Relaxed point defects in BiOSe (I4/mmm)

Each is one defect in a periodic cell, named by the atoms that it adds and removes. Nearby atoms may have rearranged, and its site needn't be the most stable one. Unless it was free, the lattice is the bulk crystal's, which may come from another functional.

One Bi vacancy (Bi19O20Se20), relaxed in r2SCAN:
59
Lattice="1.9971 -5.9913 7.7707 3.9942 -11.9827 0 15.9769 -7.9884 15.5415" pbc="T T T"
Bi 3.999 -7.958 2.684
O 2.047 -4.081 3.824
O 4.001 -6.069 3.909
O 6.201 -11.985 3.973
O 4.011 -9.793 3.952
Bi 5.969 -10.017 5.044
Bi 5.934 -13.895 5.058
Bi 6.023 -6.043 5.099
Se 4.002 -12 6.489
Se 7.975 -11.979 6.608
Se 8.038 -7.983 6.572
Se 7.882 -16.013 6.746
Se 4.017 -8.057 6.66
Se 7.301 -16.473 8.895
Se 11.951 -15.989 8.879
Se 8.049 -12.016 8.931
Se 7.992 -8.034 8.909
Se 3.967 -7.995 8.976
Bi 10.04 -5.965 10.296
Bi 9.993 -18.044 10.447
Bi 10.062 -13.932 10.408
Bi 5.963 -9.983 10.35
Bi 9.938 -9.999 10.355
O 13.927 -16.001 11.578
O 10.029 -15.929 11.589
O 12.028 -13.967 11.625
O 8.047 -13.936 11.595
O 10.025 -12.018 11.643
O 7.977 -10.046 11.647
O 11.994 -9.945 11.63
O 6.027 -8.05 11.575
O 11.917 -6.03 11.583
O 11.905 -18.015 11.673
O 9.946 -8.021 11.653
Bi 15.986 -15.893 12.822
Bi 12.018 -19.958 12.864
Bi 11.945 -16.009 12.897
Bi 12.051 -11.973 12.913
Bi 11.932 -7.998 12.859
Se 13.945 -17.99 14.324
Se 9.993 -9.991 14.318
Se 13.993 -13.986 14.375
Se 13.942 -10.01 14.38
Se 18.131 -17.972 14.563
Se 17.967 -14.014 16.593
Se 18.76 -18.576 16.669
Se 14.003 -17.95 16.658
Se 13.896 -13.986 16.707
Se 13.966 -10.05 16.708
Bi 15.968 -20.028 18.202
Bi 15.93 -15.915 18.186
Bi 15.973 -11.928 18.173
O 17.937 -15.945 19.345
O 15.961 -17.92 19.352
O 15.962 -13.999 19.414
O 17.763 -19.99 19.514
O 19.962 -22.218 19.582
Bi 18.019 -17.995 20.574
Bi 17.97 -13.983 20.621
